Relaxed surfaces of NiTeTiO6 (P312)

Miller indices refer to the conventional cell with roughly a = 5.1 Å, c = 4.4 Å. A slab's termination, or an adsorbate's site, needn't be the most stable one. Unless it was free, the lattice is the bulk crystal's, which may come from another functional.

A (0001) slab (8 Ni, 48 O, 8 Te and 8 Ti atoms), relaxed in r2SCAN+U:
72
Lattice="5.0711 0 0 0 8.7835 0 0 0 32.4074" pbc="T T F"
Ni 5.043 8.78 7.996
O 3.509 2.635 8.435
O 0.592 4.448 8.445
O 3.213 0.002 8.498
O 0.985 1.537 8.46
O 3.501 6.146 8.485
O 0.903 7.207 8.509
Ti 5.059 2.988 9.415
Te 5.036 5.846 9.543
Te 2.574 1.477 9.607
Ti 2.556 7.265 9.653
O 1.673 2.868 10.537
O 1.776 0.033 10.595
O 4.203 1.509 10.603
O 4.259 4.411 10.565
O 1.602 5.88 10.578
O 4.232 7.253 10.638
Ni 0.002 0.025 11.803
Ni 2.531 4.363 11.763
O 0.922 1.543 12.949
O 3.406 2.824 12.948
O 0.742 4.413 12.937
O 3.446 5.928 12.948
O 0.881 7.222 12.95
O 3.279 0.024 12.959
Te 2.535 1.464 14.001
Ti 5.069 2.93 13.979
Te 0 5.855 13.982
Ti 2.537 7.316 14
O 1.784 0.023 15.036
O 4.161 1.537 15.031
O 1.66 2.836 15.03
O 4.323 4.415 15.023
O 1.619 5.922 15.027
O 4.201 7.221 15.03
Ni 0.002 -0.001 16.208
Ni 2.534 4.391 16.2
O 3.284 0.023 17.384
O 0.916 1.53 17.38
O 3.405 2.83 17.378
O 0.752 4.414 17.371
O 3.446 5.929 17.376
O 0.876 7.228 17.378
Te 2.536 1.463 18.425
Ti 5.069 2.925 18.407
Te 0 5.855 18.407
Ti 2.538 7.321 18.429
O 4.328 4.415 19.448
O 1.794 0.022 19.47
O 4.16 1.536 19.46
O 1.655 2.831 19.458
O 1.613 5.935 19.459
O 4.201 7.216 19.459
Ni 2.533 4.416 20.605
Ni 0.005 8.755 20.645
O 3.348 0.019 21.842
O 0.934 1.488 21.829
O 3.375 2.861 21.77
O 0.76 4.425 21.812
O 3.403 5.901 21.804
O 0.863 7.259 21.87
Ti 5.051 2.873 22.754
Te 5.033 5.868 22.8
Te 2.571 1.454 22.864
Ti 2.548 7.38 22.992
O 4.105 1.754 23.923
O 1.633 2.815 23.898
O 4.394 4.394 23.91
O 1.55 5.929 23.948
O 1.943 0.057 23.963
O 4.098 7.027 23.973
Ni 2.564 4.388 24.411

A (0001) slab (4 Ni, 24 O, 4 Te and 4 Ti atoms, net moment 1.7 μB), relaxed in r2SCAN+U with the first 18 atoms held:
36
Lattice="5.0711 0 0 -2.5356 4.3917 0 0 0 31.2339" pbc="T T F"
O 3.283 0.023 11.777
O 0.914 1.536 11.777
O 3.409 2.832 11.777
Te 2.536 1.464 12.817
Ti 0 2.928 12.817
O 1.788 0.023 13.857
O 4.157 1.536 13.857
O 1.662 2.832 13.857
Ni 0 0 15.03
O 3.283 0.023 16.204
O 0.914 1.536 16.204
O 3.409 2.832 16.204
Te 2.536 1.464 17.244
Ti 0 2.928 17.244
O 1.788 0.023 18.284
O 4.157 1.536 18.284
O 1.662 2.832 18.284
Ni 0 0 19.457
O 3.201 0.043 7.369
O 0.972 1.598 7.369
O 3.434 2.751 7.369
Ti 0 2.928 8.203
Te 2.536 1.464 8.43
O 1.732 0.026 9.457
O 4.183 1.487 9.457
O 1.692 2.879 9.457
Ni 0 0 10.501
O 3.341 0.01 20.698
O 0.874 1.494 20.698
O 3.393 2.888 20.698
Ti 0 2.928 21.632
Te 2.536 1.464 21.716
O -0.924 1.606 22.847
O 1.607 2.789 22.847
O -0.683 4.389 22.847
Ni 0 0 23.289
